Relaxed structures: Y2NCl3

One point defect at a time was put into Y2NCl3: N vacancy; Cl vacancy (8-fold site); Cl vacancy (3-fold site). The perfect cell has 24 atoms. Its lattice was held, and the atoms relaxed.

Y2NCl3 (Pbcn), relaxed in r2SCAN:
{"group": "Pbcn", "cell": {"a": 12.83, "b": 6.689, "c": 6.115}, "sites": [["Cl", "4c", 0, 0.4922, 0.25], ["Cl", "8d", 0.2235, 0.1345, 0.3865], ["N", "4c", 0, 0.0131, 0.75], ["Y", "8d", 0.0914, 0.1707, 0.0086]]}

Y2NCl3 (Pbcn), relaxed in PBEsol:
{"group": "Pbcn", "cell": {"a": 12.74, "b": 6.595, "c": 6.046}, "sites": [["Cl", "4c", 0, 0.4958, 0.25], ["Cl", "8d", 0.2229, 0.1341, 0.3846], ["N", "4c", 0, 0.0116, 0.75], ["Y", "8d", 0.0917, 0.1722, 0.008]]}

Y2NCl3 (Pbcn), relaxed in r2SCAN+rVV10:
{"group": "Pbcn", "cell": {"a": 12.772, "b": 6.65, "c": 6.091}, "sites": [["Cl", "4c", 0, 0.4948, 0.25], ["Cl", "8d", 0.223, 0.1361, 0.3881], ["N", "4c", 0, 0.0125, 0.75], ["Y", "8d", 0.0915, 0.1719, 0.0082]]}

A neutral N vacancy in Y2NCl3 (Pbcn), 24-atom cell, spin-polarized, relaxed in r2SCAN:
23
Lattice="0 0 -6.1148 0 -6.6893 0 -12.8301 0 0" pbc="T T T"
Y -1.163 -5.526 -6.073
Cl -9.176 -2.456 -5.356
Cl -9.928 -5.816 -5.329
Cl 0 -3.373 -4.586
Cl -6.415 -0.111 -4.586
N 0 -0.072 -4.586
Cl -2.902 -5.816 -3.843
Cl -3.654 -2.456 -3.817
Y -11.667 -5.526 -3.099
Y -5.279 -4.543 -3.041
Y -7.68 -2.206 -2.99
Y -1.185 -1.127 -3.02
Cl -9.976 -0.871 -2.311
Cl -9.374 -4.207 -2.199
Cl -6.415 -6.651 -1.529
N 0 -6.598 -1.529
N -6.415 -3.27 -1.529
Cl 0 -3.27 -1.529
Cl -3.457 -4.207 -0.859
Cl -2.854 -0.871 -0.747
Y -5.15 -2.206 -0.067
Y -7.551 -4.543 -0.017
Y -11.645 -1.127 -0.038

A neutral N vacancy in Y2NCl3 (Pbcn), 24-atom cell, spin-polarized, relaxed in PBEsol:
23
Lattice="0 0 -6.0457 0 -6.5945 0 -12.7399 0 0" pbc="T T T"
Y -1.158 -5.441 -6.007
Cl -9.868 -5.733 -5.266
Cl -9.089 -2.419 -5.291
Cl 0 -3.304 -4.534
Cl -6.37 -0.072 -4.534
N 0 -0.064 -4.534
Cl -2.872 -5.733 -3.802
Cl -3.651 -2.419 -3.778
Y -11.582 -5.441 -3.061
Y -5.225 -4.491 -2.993
Y -7.619 -2.157 -2.957
Y -1.181 -1.123 -2.988
Cl -9.909 -0.857 -2.281
Cl -9.29 -4.145 -2.18
Cl -6.37 -6.581 -1.511
N 0 -6.521 -1.511
Cl 0 -3.253 -1.511
N -6.37 -3.235 -1.511
Cl -3.45 -4.145 -0.843
Cl -2.831 -0.857 -0.742
Y -5.121 -2.157 -0.066
Y -7.515 -4.491 -0.03
Y -11.558 -1.123 -0.035

A neutral N vacancy in Y2NCl3 (Pbcn), 24-atom cell, spin-polarized, relaxed in r2SCAN+rVV10:
23
Lattice="0 0 -6.0906 0 -6.6499 0 -12.7723 0 0" pbc="T T T"
Y -1.158 -5.487 -6.051
Cl -9.885 -5.774 -5.312
Cl -9.133 -2.433 -5.342
Cl 0 -3.34 -4.568
Cl -6.386 -0.104 -4.568
N 0 -0.071 -4.568
Cl -2.887 -5.774 -3.824
Cl -3.639 -2.433 -3.794
Y -11.614 -5.487 -3.085
Y -5.253 -4.523 -3.032
Y -7.644 -2.187 -2.982
Y -1.182 -1.13 -3.01
Cl -9.933 -0.87 -2.308
Cl -9.331 -4.185 -2.191
Cl -6.386 -6.622 -1.523
N 0 -6.564 -1.523
N -6.386 -3.254 -1.523
Cl 0 -3.265 -1.523
Cl -3.442 -4.185 -0.854
Cl -2.84 -0.87 -0.737
Y -5.129 -2.187 -0.064
Y -7.519 -4.523 -0.013
Y -11.59 -1.13 -0.036

A neutral Cl vacancy (8-fold site) in Y2NCl3 (Pbcn), 24-atom cell, spin-polarized, relaxed in r2SCAN:
23
Lattice="0 0 -6.1148 0 -6.6893 0 -12.8301 0 0" pbc="T T T"
Y -1.171 -5.55 -6.062
Y -5.238 -2.211 -6.074
Cl -9.956 -5.792 -5.422
Cl -9.285 -2.432 -5.415
N -6.415 -3.44 -4.586
Cl 0 -3.399 -4.586
N 0 -0.09 -4.586
Cl -3.546 -2.432 -3.758
Cl -2.874 -5.792 -3.75
Y -11.659 -5.55 -3.11
Y -7.592 -2.211 -3.099
Y -5.225 -4.468 -2.999
Y -1.173 -1.144 -3.005
Cl -9.29 -4.25 -2.371
Cl -9.961 -0.901 -2.36
Cl -6.415 -6.662 -1.529
N 0 -6.604 -1.529
N -6.415 -3.26 -1.529
Cl 0 -3.295 -1.529
Cl -3.54 -4.25 -0.686
Cl -2.869 -0.901 -0.697
Y -7.605 -4.468 -0.059
Y -11.657 -1.144 -0.053

A neutral Cl vacancy (8-fold site) in Y2NCl3 (Pbcn), 24-atom cell, spin-polarized, relaxed in PBEsol:
23
Lattice="0 0 -6.0457 0 -6.5945 0 -12.7399 0 0" pbc="T T T"
Y -1.166 -5.461 -5.997
Y -5.198 -2.169 -6.007
Cl -9.902 -5.702 -5.36
Cl -9.202 -2.39 -5.352
N -6.37 -3.387 -4.534
Cl 0 -3.327 -4.534
N 0 -0.08 -4.534
Cl -2.838 -5.702 -3.709
Cl -3.538 -2.39 -3.717
Y -11.574 -5.461 -3.072
Y -7.542 -2.169 -3.061
Y -5.185 -4.415 -2.967
Y -1.169 -1.138 -2.974
Cl -9.209 -4.194 -2.346
Cl -9.901 -0.89 -2.329
Cl -6.37 -6.579 -1.511
N 0 -6.521 -1.511
Cl 0 -3.272 -1.511
N -6.37 -3.22 -1.511
Cl -3.531 -4.194 -0.677
Cl -2.839 -0.89 -0.694
Y -7.555 -4.415 -0.056
Y -11.571 -1.138 -0.049

A neutral Cl vacancy (8-fold site) in Y2NCl3 (Pbcn), 24-atom cell, spin-polarized, relaxed in r2SCAN+rVV10:
23
Lattice="0 0 -6.0906 0 -6.6499 0 -12.7723 0 0" pbc="T T T"
Y -1.167 -5.508 -6.041
Y -5.215 -2.184 -6.049
Cl -9.915 -5.752 -5.406
Cl -9.24 -2.414 -5.398
N -6.386 -3.418 -4.568
Cl 0 -3.363 -4.568
N 0 -0.085 -4.568
Cl -2.857 -5.752 -3.73
Cl -3.532 -2.414 -3.738
Y -11.605 -5.508 -3.095
Y -7.558 -2.184 -3.087
Y -5.203 -4.451 -2.989
Y -1.168 -1.145 -2.995
Cl -9.241 -4.232 -2.368
Cl -9.923 -0.905 -2.356
Cl -6.386 -6.628 -1.523
N 0 -6.567 -1.523
Cl 0 -3.29 -1.523
N -6.386 -3.238 -1.523
Cl -3.531 -4.232 -0.677
Cl -2.85 -0.905 -0.689
Y -7.569 -4.451 -0.056
Y -11.604 -1.145 -0.05

A neutral Cl vacancy (3-fold site) in Y2NCl3 (Pbcn), 24-atom cell, spin-polarized, relaxed in r2SCAN:
23
Lattice="0 0 -6.1148 0 -6.6893 0 -12.8301 0 0" pbc="T T T"
Y -1.19 -5.58 -6.055
Y -5.24 -2.168 -6.088
Cl -9.986 -5.763 -5.428
Cl -9.289 -2.44 -5.407
N -6.38 -3.384 -4.593
Cl -0.141 -3.413 -4.558
N -0.008 -0.103 -4.577
Cl -6.442 -0.01 -4.591
Cl -2.952 -5.922 -3.778
Y -11.662 -5.555 -3.105
Y -7.56 -2.171 -3.113
Y -5.218 -4.441 -3.022
Y -1.174 -1.169 -2.996
Cl -9.267 -4.235 -2.371
Cl -9.955 -0.885 -2.355
Cl -6.376 -6.627 -1.527
N -0.012 -6.621 -1.532
Cl -12.752 -3.307 -1.505
N -6.404 -3.236 -1.53
Cl -3.515 -4.232 -0.7
Cl -2.842 -0.958 -0.681
Y -7.566 -4.466 -0.054
Y -11.646 -1.139 -0.048

A neutral Cl vacancy (3-fold site) in Y2NCl3 (Pbcn), 24-atom cell, spin-polarized, relaxed in PBEsol:
23
Lattice="0 0 -6.0457 0 -6.5945 0 -12.7399 0 0" pbc="T T T"
Y -1.181 -5.48 -5.987
Y -5.197 -2.136 -6.04
Cl -9.919 -5.689 -5.353
Cl -9.209 -2.407 -5.338
N -6.326 -3.335 -4.544
Cl -0.109 -3.331 -4.511
N -0.008 -0.084 -4.522
Cl -6.375 -0.001 -4.545
Cl -2.918 -5.82 -3.744
Y -11.571 -5.464 -3.063
Y -7.509 -2.135 -3.084
Y -5.195 -4.411 -2.985
Y -1.171 -1.149 -2.959
Cl -9.199 -4.171 -2.331
Cl -9.897 -0.877 -2.318
Cl -6.356 -6.558 -1.513
N -0.01 -6.532 -1.51
Cl -12.689 -3.279 -1.491
N -6.364 -3.208 -1.519
Cl -3.504 -4.17 -0.707
Cl -2.814 -0.934 -0.676
Y -7.521 -4.417 -0.048
Y -11.566 -1.135 -0.039

A neutral Cl vacancy (3-fold site) in Y2NCl3 (Pbcn), 24-atom cell, spin-polarized, relaxed in r2SCAN+rVV10:
23
Lattice="0 0 -6.0906 0 -6.6499 0 -12.7723 0 0" pbc="T T T"
Y -5.214 -2.138 -6.056
Y -1.182 -5.538 -6.039
Cl -9.948 -5.725 -5.42
Cl -9.239 -2.417 -5.391
Cl -6.421 -6.645 -4.569
N -6.345 -3.356 -4.567
Cl -0.115 -3.38 -4.55
N -0.012 -0.105 -4.563
Cl -2.937 -5.876 -3.759
Y -11.607 -5.524 -3.094
Y -7.529 -2.147 -3.094
Y -5.184 -4.409 -3.002
Y -1.183 -1.175 -2.992
Cl -9.217 -4.224 -2.37
Cl -9.918 -0.896 -2.352
Cl -6.343 -6.584 -1.518
N -0.016 -6.595 -1.531
Cl -12.708 -3.312 -1.508
N -6.374 -3.209 -1.517
Cl -3.506 -4.211 -0.682
Cl -2.824 -0.957 -0.67
Y -7.532 -4.443 -0.047
Y -11.6 -1.152 -0.048
